Relaxed surfaces of PdAs2 (Pa-3)

Miller indices refer to the conventional cell with roughly a = 6.0 Å. A slab's termination, or an adsorbate's site, needn't be the most stable one. Unless it was free, the lattice is the bulk crystal's, which may come from another functional.

A (100) slab with O added as an adsorbate (16 As, 1 O and 8 Pd atoms), relaxed in r2SCAN with the first 12 atoms held:
25
Lattice="6.0285 0 0 0 6.0285 0 0 0 24.7196" pbc="T T F"
As 2.225 2.05 6.04
As 0.789 5.064 6.04
Pd 0.02 2.887 6.783
Pd 2.995 5.901 6.783
As 5.343 0.573 7.212
As 3.7 3.587 7.212
As 2.293 0.895 8.915
As 0.721 3.909 8.915
Pd 6.002 0.157 9.612
Pd 3.041 3.171 9.612
As 5.342 2.481 10.272
As 3.701 5.496 10.272
As 2.327 2.524 11.947
As 0.683 5.507 11.935
Pd 2.989 0.184 12.629
Pd 0.014 3.203 12.615
As 5.294 0.914 13.281
As 3.727 3.956 13.316
As 2.149 0.951 14.884
As 0.662 3.766 14.999
Pd 5.938 0.08 15.462
Pd 3.054 3.141 15.504
As 5.27 2.26 16.269
O 2.732 0.17 16.391
As 4.078 5.046 16.655

A (100) slab with O added as an adsorbate (16 As, 1 O and 8 Pd atoms), relaxed in r2SCAN with the first 12 atoms held:
25
Lattice="6.0285 0 0 0 6.0285 0 0 0 24.7196" pbc="T T F"
As 2.225 2.05 6.04
As 0.789 5.064 6.04
Pd 0.02 2.887 6.783
Pd 2.995 5.901 6.783
As 5.343 0.573 7.212
As 3.7 3.587 7.212
As 2.293 0.895 8.915
As 0.721 3.909 8.915
Pd 6.002 0.157 9.612
Pd 3.041 3.171 9.612
As 5.342 2.481 10.272
As 3.701 5.496 10.272
As 2.35 2.489 11.94
As 0.713 5.518 11.939
Pd 3.037 0.187 12.599
Pd 0.05 3.176 12.624
As 5.373 0.888 13.345
As 3.743 3.935 13.298
As 2.499 0.762 14.979
As 0.854 3.674 14.955
Pd 3.146 3.172 15.516
Pd 0.164 6.003 15.465
As 3.959 5.374 16.278
As 0.085 2.076 16.693
O 4.503 2.543 16.972

A (100) slab with O added as an adsorbate (16 As, 1 O and 8 Pd atoms), relaxed in r2SCAN with the first 12 atoms held:
25
Lattice="6.0285 0 0 0 6.0285 0 0 0 24.7196" pbc="T T F"
As 2.225 2.05 6.04
As 0.789 5.064 6.04
Pd 0.02 2.887 6.783
Pd 2.995 5.901 6.783
As 5.343 0.573 7.212
As 3.7 3.587 7.212
As 2.293 0.895 8.915
As 0.721 3.909 8.915
Pd 6.002 0.157 9.612
Pd 3.041 3.171 9.612
As 5.342 2.481 10.272
As 3.701 5.496 10.272
As 2.319 2.499 11.932
As 0.701 5.514 11.942
Pd 3.006 0.182 12.634
Pd 0.023 3.204 12.606
As 5.33 0.914 13.299
As 3.727 3.916 13.261
As 2.305 0.749 14.982
As 0.708 3.714 14.983
Pd 3.069 3.046 15.44
Pd 0.014 0.035 15.498
As 5.275 2.223 16.233
As 3.814 5.265 16.213
O 3.384 5.059 17.782

A (100) slab with CO added as an adsorbate (16 As, 1 C, 1 O and 8 Pd atoms), relaxed in r2SCAN with the first 12 atoms held:
26
Lattice="6.0285 0 0 0 6.0285 0 0 0 24.7196" pbc="T T F"
As 2.225 2.05 6.04
As 0.789 5.064 6.04
Pd 0.02 2.887 6.783
Pd 2.995 5.901 6.783
As 5.343 0.573 7.212
As 3.7 3.587 7.212
As 2.293 0.895 8.915
As 0.721 3.909 8.915
Pd 6.002 0.157 9.612
Pd 3.041 3.171 9.612
As 5.342 2.481 10.272
As 3.701 5.496 10.272
As 0.712 5.514 11.929
As 2.334 2.481 11.953
Pd 3.017 0.164 12.612
Pd 0.031 3.204 12.607
As 5.338 0.913 13.264
As 3.728 3.875 13.341
As 2.373 0.762 14.965
As 0.678 3.833 14.967
Pd 6.02 0.139 15.464
Pd 3.054 3.155 15.624
As 5.375 2.339 16.296
As 3.813 5.471 16.364
C 2.543 2.847 17.508
O 2.352 2.711 18.617

A (100) slab (16 As and 8 Pd atoms), relaxed in r2SCAN with the first 12 atoms held:
24
Lattice="6.0285 0 0 0 6.0285 0 0 0 24.7196" pbc="T T F"
As 2.225 2.05 6.04
As 0.789 5.064 6.04
Pd 0.02 2.887 6.783
Pd 2.995 5.901 6.783
As 5.343 0.573 7.212
As 3.7 3.587 7.212
As 2.293 0.895 8.915
As 0.721 3.909 8.915
Pd 6.002 0.157 9.612
Pd 3.041 3.171 9.612
As 5.342 2.481 10.272
As 3.701 5.496 10.272
As 2.326 2.48 11.948
As 0.688 5.494 11.948
Pd 2.989 0.156 12.61
Pd 0.025 3.171 12.61
As 5.312 0.892 13.305
As 3.731 3.907 13.305
As 2.336 0.58 15.011
As 0.679 3.594 15.011
Pd 3.033 2.899 15.442
Pd 6.01 5.913 15.442
As 5.24 2.062 16.197
As 3.804 5.077 16.197
